Relaxed point defects in Hg2SnSiP4 (I-4)

Each is one defect in a periodic cell, named by the atoms that it adds and removes. Nearby atoms may have rearranged, and its site needn't be the most stable one. Unless it was free, the lattice is the bulk crystal's, which may come from another functional.

Na in place of one Hg atom (Hg11NaP24Si6Sn6, charge +1), relaxed in r2SCAN:
48
Lattice="2.8909 -8.6726 -5.5595 2.8909 8.6726 -5.5595 8.6726 -2.8909 5.5595" pbc="T T T"
Hg 5.559 -2.936 -8.639
Hg 5.558 3.073 -7.982
P 7.083 -0.607 -7.883
P 4.176 -4.495 -7.117
P 4.045 1.31 -7.006
Sn 5.732 0.029 -5.672
Sn 5.597 -5.96 -5.632
Hg 2.909 -2.96 -5.561
Sn 11.735 -0.145 -5.5
Hg 8.726 2.807 -5.488
Na 3.255 -8.527 -5.267
Hg 8.74 -3.3 -5.317
P 12.757 -4.102 -4.178
P 6.911 -4.433 -4.053
P 4.512 -1.601 -4.148
P 10.193 -1.597 -4.109
P 6.996 1.555 -4.114
P 4.467 4.263 -4.099
P 4.704 -7.281 -3.271
Hg 8.746 -5.809 -2.758
Si 5.753 -2.942 -2.817
Si 11.461 -2.93 -2.784
Hg 2.851 -0.082 -2.817
Hg 8.661 0.037 -2.825
Si 5.692 2.886 -2.814
Si 6.296 -8.706 -2.7
P 7.134 -1.644 -1.594
P 7.07 4.224 -1.604
P 10.399 -10.037 -1.451
P 1.324 -1.618 -1.475
P 4.411 1.529 -1.543
P 10.211 1.605 -1.54
P 4.512 -4.202 -1.394
P 10.229 -4.224 -1.447
P 7.356 -7.388 -1.296
Hg 5.898 0.019 -0.138
Sn 8.645 2.938 -0.085
Sn 8.645 -2.906 -0.027
Sn 2.925 -2.845 -0.007
Hg 11.442 0.077 0.06
P 4.412 -1.356 1.416
P 7.376 1.351 1.406
P 10 -7.134 1.507
P 7.414 -4.491 1.492
P 9.924 -1.345 1.477
Si 8.609 -0.005 2.726
Si 8.722 -5.798 2.776
Hg 5.942 -2.877 2.817

Na in place of one Hg atom (Hg11NaP24Si6Sn6, atomic moments summing to 0.6 μB), loosely relaxed in r2SCAN:
48
Lattice="2.8909 -8.6726 -5.5595 2.8909 8.6726 -5.5595 8.6726 -2.8909 5.5595" pbc="T T T"
Hg 5.887 -2.836 -8.311
Na 5.107 2.872 -8.144
P 4.281 -4.48 -7.09
P 7.39 -1.221 -7.033
P 3.988 1.031 -6.758
Hg 8.908 -2.768 -5.697
Sn 5.874 -5.738 -5.594
Hg 3.001 -2.862 -5.606
Sn 5.77 -0.08 -5.476
Hg 2.88 2.957 -5.485
P 7.348 -4.199 -4.29
P 7.047 1.576 -4.067
P 4.52 4.239 -4.068
P 12.832 -4.261 -4.006
P 4.557 -1.702 -3.992
P 10.318 -1.542 -3.994
P 4.63 -6.697 -3.566
Si 5.93 -3.156 -2.943
Hg 8.631 -5.874 -2.824
Hg 8.616 -0.004 -2.765
Si 5.766 2.888 -2.767
Si 5.789 -8.48 -2.664
Si 11.496 -2.978 -2.696
Hg 2.899 -0.057 -2.739
P 4.679 -4.865 -2.099
P 7.181 4.198 -1.582
P 10.229 -9.858 -1.457
P 10.161 -4.332 -1.52
P 7.062 -1.747 -1.54
P 1.292 -1.591 -1.461
P 4.49 1.534 -1.49
P 10.24 1.589 -1.505
P 7.196 -7.375 -1.364
Hg 11.26 5.649 -0.173
Sn 2.996 -3.002 -0.127
Hg 5.794 -5.745 0.037
Sn 8.686 -2.933 -0.033
Hg 5.825 -0.114 -0.016
Sn 8.658 2.872 -0.026
Sn 8.74 -8.593 0.138
P 9.906 -6.85 1.448
P 4.007 -1.159 1.437
P 7.245 -4.306 1.516
P 9.975 -1.365 1.493
P 7.389 1.273 1.452
Si 8.57 -5.685 2.742
Hg 5.689 -2.612 2.678
Si 8.717 -0.002 2.756

Na in place of one Hg atom (Hg23NaP48Si12Sn12, charge -1), relaxed in r2SCAN:
96
Lattice="-8.6726 -8.6726 -5.5595 8.6726 -8.6726 -5.5595 5.7817 -5.7817 11.119" pbc="T T T"
Hg 0.014 -17.301 -11.052
P 1.692 -16.064 -9.621
Na -0.006 -14.454 -8.35
P 1.587 -18.647 -7.06
P -4.224 -12.844 -7.061
P 1.616 -12.766 -7.064
Hg -2.865 -14.475 -5.628
Hg 2.838 -14.441 -5.621
Sn 5.783 -11.566 -5.554
Sn 0.016 -11.542 -5.597
Hg 2.89 -8.675 -5.542
P 4.486 -18.9 -4.06
P 1.285 -15.793 -4.103
P 4.466 -13.15 -4.096
P -1.275 -13.148 -4.124
P -4.43 -10.054 -4.072
P 1.273 -9.986 -4.072
P 7.061 -9.993 -4.064
P 4.476 -7.355 -4.057
P -1.306 -7.341 -4.072
Hg 2.88 -17.328 -2.783
Si -0.004 -14.469 -2.807
Si 5.766 -14.445 -2.779
Hg -2.845 -11.618 -2.812
Hg 2.844 -11.601 -2.801
Hg 8.673 -11.553 -2.787
Si -5.724 -8.715 -2.808
Si -0.01 -8.663 -2.776
Hg -2.902 -5.777 -2.771
Hg 2.889 -5.782 -2.776
Si 5.73 -8.721 -2.747
P -1.33 -15.751 -1.509
P 4.46 -15.749 -1.477
P 1.296 -13.173 -1.5
P 7.097 -13.149 -1.495
P -1.322 -9.975 -1.489
P 4.384 -10.022 -1.499
P 7.054 -7.469 -1.498
P -4.454 -7.391 -1.488
P 1.311 -7.372 -1.485
P -1.317 -4.183 -1.484
P 4.472 -21.493 -1.443
Sn -2.881 -14.456 -0.002
Sn 2.876 -14.449 -0.007
Sn 8.674 -14.443 -0.007
Hg -5.774 -11.554 -0.004
Hg 0.008 -11.561 0.006
Hg 5.76 -11.555 -0.009
Sn -2.881 -8.671 0.006
Sn 2.876 -8.673 0.001
Sn 8.646 -8.7 -0.024
Hg -0.007 -5.782 0.01
Sn 2.886 -2.893 -0.004
Hg 5.748 -17.372 0.054
P 4.086 -18.611 1.492
P 1.519 -15.957 1.485
P 7.387 -16.011 1.483
P -1.612 -12.86 1.493
P 4.173 -12.884 1.482
P 9.977 -12.883 1.49
P 7.363 -10.256 1.484
P 1.585 -10.231 1.5
P -1.596 -7.104 1.504
P 4.189 -7.091 1.462
P 1.596 -4.46 1.489
Si 2.826 -17.292 2.744
Si 8.717 -17.278 2.813
Hg 5.77 -14.46 2.77
Hg -0.039 -14.408 2.799
Hg 11.62 -14.408 2.808
Si 2.892 -11.557 2.78
Si 8.657 -11.573 2.776
Si -2.891 -11.537 2.805
Hg -0.009 -8.675 2.81
Hg 5.771 -8.667 2.753
Si 2.898 -5.783 2.776
P 4.192 -16.041 4.05
P 10.054 -15.985 4.076
P 7.34 -12.867 4.073
P 1.577 -12.843 4.074
P -1.562 -10.264 4.11
P 4.219 -10.261 4.064
P 9.973 -10.266 4.054
P 1.577 -7.073 4.072
P 4.225 -4.491 4.071
Hg 2.885 -14.459 5.551
Sn 0.024 -11.575 5.589
Sn 5.779 -11.561 5.56
Sn 11.529 -11.528 5.58
Hg 2.892 -8.675 5.568
Hg 8.667 -8.672 5.55
P 4.495 -7.341 7.049
P 1.304 -9.97 7.067
P 7.073 -9.991 7.051
Si 5.789 -8.662 8.351
P 7.087 -7.358 9.655

One Si vacancy (Hg16P32Si7Sn8), relaxed in r2SCAN:
63
Lattice="-11.5635 0 0 0 -11.5635 0 17.3452 17.3452 11.119" pbc="T T T"
Hg -5.735 -5.705 0.021
Hg -0.029 -0.099 0.12
Hg -5.914 0.275 0.251
P -7.362 -7.098 1.434
P -4.094 -4.376 1.386
P -1.583 -7.093 1.487
P 1.623 -4.462 1.452
P -7.343 -1.372 1.501
P -1.607 -1.427 1.538
P -4.101 1.348 1.529
P 1.599 1.303 1.495
Si -2.916 -5.753 2.736
Si 2.901 -5.793 2.756
Hg -5.705 -2.983 2.757
Hg 0.016 -2.954 2.775
Si -2.829 -0.049 2.798
Si 2.9 -0.023 2.787
Hg -5.82 2.9 2.787
Hg -0.012 2.876 2.764
P -4.238 4.492 4.037
P 1.564 4.473 4.047
P -1.578 -4.506 4.078
P 4.208 -4.483 4.062
P -4.227 -1.302 4.073
P 1.573 -1.324 4.081
P -1.561 1.29 4.079
P 4.199 1.296 4.086
Hg 8.649 -2.909 5.545
Hg 8.567 2.814 5.493
Sn -0.013 -0.026 5.566
Sn 5.751 -0.033 5.571
Hg 2.802 2.844 5.569
Sn -0.044 5.706 5.552
Sn 5.761 5.768 5.55
Hg 2.878 8.643 5.574
P 10.188 4.087 6.973
P 4.436 4.175 7.044
P 10.252 9.956 7.048
P 1.201 1.58 7.089
P 7.025 1.551 7.056
P 1.252 7.283 7.062
P 7.073 7.329 7.051
P 4.44 9.989 7.083
Hg 3.115 6.019 8.155
P 11.567 2.982 8.329
Hg 8.665 5.695 8.29
Si 5.795 8.684 8.348
Hg 8.663 11.564 8.338
Si 5.735 2.862 8.378
Si 11.563 8.661 8.355
Hg 2.926 11.653 8.422
P 10.274 13.17 9.527
P 7.077 4.188 9.634
P 10.209 7.33 9.593
P 7.084 10.007 9.641
P 12.877 9.981 9.619
P 4.544 7.394 9.719
P 4.352 13.296 9.731
Sn 14.15 14.867 10.911
Sn 8.644 8.667 11.102
Sn 14.464 8.71 11.104
Hg 17.27 11.655 11.093
Sn 8.699 14.451 11.063

One Sn vacancy (Hg16P32Si8Sn7), relaxed in r2SCAN:
63
Lattice="-11.5635 0 0 0 -11.5635 0 17.3452 17.3452 11.119" pbc="T T T"
Sn -2.916 -8.666 0.014
Hg 0.005 -5.83 0.01
Hg -5.863 -5.716 0
Sn -2.957 -2.843 0.015
Hg -5.86 0.046 0.057
P -7.381 -7.107 1.504
P -1.591 -7.137 1.526
P -4.201 -4.475 1.501
P 1.579 -4.473 1.487
P -7.466 -1.31 1.534
P -1.59 -1.334 1.484
P 1.559 1.344 1.462
P -4.171 1.328 1.556
Si -2.919 -5.81 2.806
Si 2.865 -5.796 2.795
Hg -0.07 -2.97 2.758
Hg -5.827 -2.901 2.764
Si -2.859 -0.036 2.822
Si 2.754 -0.008 2.821
Hg -0.063 2.792 2.834
Hg -5.811 2.879 2.8
P -1.6 -4.517 4.098
P 4.171 -4.471 4.091
P -4.245 -1.319 4.057
P 1.307 -1.264 4.1
P 4.156 1.235 4.099
P -4.214 4.432 4.122
P 1.513 4.456 4.081
P -1.439 1.095 4.228
Hg 3.147 3.082 5.409
Hg 2.76 -2.826 5.49
P 0.077 0.015 5.497
Hg -2.869 -2.848 5.567
Sn 5.799 0.001 5.57
Hg -2.743 2.887 5.592
Sn -0.03 5.767 5.602
Sn 5.788 5.811 5.581
P 10.401 10.156 6.801
P 7.09 1.589 7.025
P 1.308 7.355 7.046
P 4.485 9.947 6.978
P 10.353 4.171 7.128
P 4.462 4.288 7.136
P 7.123 7.359 7.061
Si 11.837 2.762 8.212
Si 11.589 8.773 8.232
Si 5.799 2.901 8.325
Hg 8.759 5.773 8.312
Si 5.796 8.679 8.32
Hg 8.809 11.626 8.281
Hg 2.804 5.802 8.491
Hg 3.151 11.403 8.586
P 7.122 4.2 9.613
P 4.464 7.404 9.643
P 10.266 7.483 9.579
P 7.143 10.033 9.55
P 12.866 10.04 9.624
P 10.316 13.231 9.572
P 12.789 4.233 9.704
P 4.456 13.219 9.666
Hg 5.774 5.758 11.094
Sn 8.657 8.71 11.091
Sn 8.684 14.428 11.091

One interstitial H atom (HHg12P24Si6Sn6, charge +1), relaxed in r2SCAN:
49
Lattice="2.8909 -8.6726 -5.5595 2.8909 8.6726 -5.5595 8.6726 -2.8909 5.5595" pbc="T T T"
Hg 5.752 -2.872 -8.373
P 4.22 -4.483 -7.079
P 7.346 -1.303 -7.088
P 4.191 1.308 -7.12
Sn 5.699 -0.053 -5.667
Sn 5.765 -5.789 -5.589
Hg 2.901 -2.925 -5.567
Hg 8.6 -2.929 -5.598
Hg 2.914 2.865 -5.547
P 6.86 1.769 -4.285
P 10.341 -1.681 -4.204
P 4.473 -7.345 -4.093
P 7.079 -4.246 -4.088
P 12.872 -4.249 -4.136
P 4.475 -1.569 -4.088
P 4.442 4.287 -4.127
H 7.464 0.861 -3.376
Si 5.773 -8.674 -2.825
Hg 2.93 -5.755 -2.783
Hg 8.694 -5.785 -2.776
Si 5.806 -2.889 -2.835
Si 11.591 -2.95 -2.84
Hg 2.893 0.019 -2.795
Si 5.674 2.983 -2.788
Hg 9.134 -0.327 -2.506
P 10.271 -9.977 -1.522
P 7.119 -7.396 -1.523
P 4.503 -4.175 -1.503
P 10.262 -4.208 -1.51
P 1.328 -1.587 -1.534
P 7.136 -1.58 -1.52
P 4.453 1.599 -1.51
P 10.267 1.633 -1.492
P 7.09 4.215 -1.543
Sn 8.711 -8.675 -0.053
Sn 2.907 -2.866 -0.058
Hg 5.901 -5.773 -0.043
Sn 8.686 -2.917 -0.024
Hg 0.023 -0.011 -0.021
Hg 5.81 0.006 -0.026
Sn 8.625 2.889 -0.046
P 4.188 -1.305 1.444
P 9.972 -7.121 1.471
P 7.371 -4.434 1.492
P 9.971 -1.333 1.458
P 7.372 1.322 1.464
Si 8.688 -5.78 2.728
Si 8.684 -0.002 2.739
Hg 5.772 -2.836 2.768

One interstitial H atom (HHg12P24Si6Sn6, charge -1), loosely relaxed in r2SCAN:
49
Lattice="2.8909 -8.6726 -5.5595 2.8909 8.6726 -5.5595 8.6726 -2.8909 5.5595" pbc="T T T"
Hg 5.764 -2.844 -8.388
P 4.215 -4.528 -7.11
P 7.369 -1.314 -7.067
P 4.244 1.299 -7.078
Sn 5.775 -5.801 -5.598
Hg 2.931 -2.934 -5.615
Hg 8.763 -2.912 -5.637
Sn 5.808 0.005 -5.592
Hg 8.676 2.861 -5.519
Hg 2.931 8.56 -5.458
P 7.037 -4.157 -4.157
P 4.528 -7.372 -4.07
P 12.791 -4.273 -4.116
P 10.283 -1.573 -4.078
P 4.472 -1.543 -4.114
P 7.06 1.566 -4.059
P 4.472 4.226 -4.099
Si 5.817 -8.69 -2.784
H 8.959 -8.443 -2.837
Hg 2.951 -5.777 -2.78
Hg 8.603 -5.595 -2.776
Si 5.768 -2.868 -2.829
Si 11.603 -2.902 -2.819
Hg 2.868 0.047 -2.841
Hg 8.773 0.065 -2.767
Si 5.785 2.931 -2.802
Hg 8.709 5.755 -2.728
P 7.146 -1.579 -1.576
P 7.101 -7.366 -1.465
P 4.502 -4.18 -1.49
P 10.277 -4.17 -1.493
P 1.366 -1.58 -1.525
P 4.458 1.606 -1.538
P 10.303 1.667 -1.535
P 7.163 4.143 -1.505
P 10.298 -10.104 -1.371
Hg 5.751 -0.067 -0.144
Hg 11.595 0.04 -0.09
Sn 8.698 -8.696 -0.011
Sn 2.898 -2.896 -0.024
Sn 8.678 -2.874 -0.041
Sn 8.552 2.631 0.089
P 9.952 -1.273 1.424
P 10.03 -7.122 1.45
P 7.419 -4.449 1.459
P 4.192 -1.36 1.479
P 6.911 0.974 1.867
Si 8.74 -5.786 2.716
Si 8.627 -0.112 2.827
